Relaxed surfaces of C5Ti6GaSb (P3m1)

Miller indices refer to the conventional cell with roughly a = 3.1 Å, c = 19.1 Å. A slab's termination, or an adsorbate's site, needn't be the most stable one. Unless it was free, the lattice is the bulk crystal's, which may come from another functional.

A (01-12) slab (20 C, 4 Ga, 4 Sb and 24 Ti atoms), relaxed in r2SCAN with the first 26 atoms held:
52
Lattice="3.1107 0 0 0 19.8388 0 0 0 27.8285" pbc="T T F"
Ti 1.555 4.24 11.627
C 1.555 17.69 11.563
C 0 5.796 12.121
Ti 0 19.156 12.083
Sb 0 11.865 12.274
Ti 1.555 14.245 12.535
C 1.555 0.731 12.617
Ti 1.555 7.047 12.7
Ga 0 9.262 13.009
Ti 0 2.15 13.149
C 0 15.512 13.111
Ti 1.555 17.057 13.608
C 1.555 3.612 13.67
Ti 0 4.971 14.219
C 0 18.422 14.156
Ti 1.555 0.048 14.675
C 1.555 6.528 14.713
Sb 1.555 12.597 14.867
Ti 0 14.977 15.128
C 0 1.463 15.209
Ti 0 7.779 15.293
Ga 1.555 9.994 15.601
Ti 1.555 2.881 15.742
C 1.555 16.243 15.704
Ti 0 17.788 16.201
C 0 4.343 16.263
Ti 1.555 13.166 7.336
C 0 14.302 7.821
Ti 1.555 15.725 8.626
Sb 1.555 11.084 8.993
C 0 17.077 8.995
Ti 1.555 18.468 9.64
Ti 0 13.515 9.918
C 0 0.066 10.043
Ga 1.555 8.667 10.48
C 1.555 14.806 10.517
Ti 1.555 1.432 10.664
C 0 2.92 11.057
Ti 0 16.31 11.07
Ti 1.555 5.717 16.755
C 1.555 19.115 16.773
Ti 0 0.767 17.164
C 0 7.197 17.278
C 1.555 2.141 17.793
Sb 0 13.418 17.786
Ti 1.555 8.501 17.866
Ga 0 10.763 18.003
Ti 0 3.581 18.192
C 1.555 4.994 18.846
Ti 0 6.351 19.208
C 1.555 7.847 19.958
Ti 0 9.048 20.204

A (01-11) slab (20 C, 4 Ga, 4 Sb and 24 Ti atoms), relaxed in r2SCAN with the first 32 atoms held:
52
Lattice="3.1107 0 0 -1.5553 19.2823 0 0 0 29.9008" pbc="T T F"
Ti 0 1.71 11.667
Sb 0 11.455 12.106
C 1.555 17.323 12.185
C 1.555 3.089 12.379
Ga 0 8.777 12.484
Ti 1.555 13.778 12.685
Ti 0 18.705 12.897
Ti 0 4.362 13.107
C 0 14.956 13.426
C 0 0.752 13.616
C 1.555 5.838 13.805
Ti 1.555 16.42 14.126
Ti 1.555 2.086 14.335
Ti 0 7 14.548
Sb 1.555 11.831 14.773
C 0 17.699 14.852
C 0 3.465 15.047
Ga 1.555 9.153 15.151
Ti 0 14.155 15.352
Ti 1.555 19.081 15.564
Ti 1.555 4.739 15.774
C 1.555 15.332 16.093
C 1.555 1.129 16.284
C 0 6.214 16.473
Ti 0 16.796 16.794
Ti 0 2.463 17.002
Ti 1.555 7.376 17.216
Sb 0 12.208 17.441
C 1.555 18.075 17.52
C 1.555 3.842 17.714
Ga 0 9.529 17.819
Ti 1.555 0.175 18.232
Ti 1.555 13.42 7.377
C 0 14.479 8.019
Sb 1.555 11.136 8.752
Ti 1.555 15.767 9.003
C 0 17.06 9.552
Ti 0 13.421 9.982
Ti 1.555 18.333 10.371
C 1.555 14.605 10.759
C 1.555 0.439 10.933
Ti 0 16.018 11.513
Ti 0 5.132 18.381
C 0 1.451 18.98
C 1.555 6.516 19.11
Ti 1.555 2.841 19.539
Ti 0 7.722 19.842
C 0 4.135 20.37
Ga 1.555 9.906 20.443
Ti 1.555 5.432 20.907
C 0 6.824 21.847
Ti 1.555 7.962 22.298
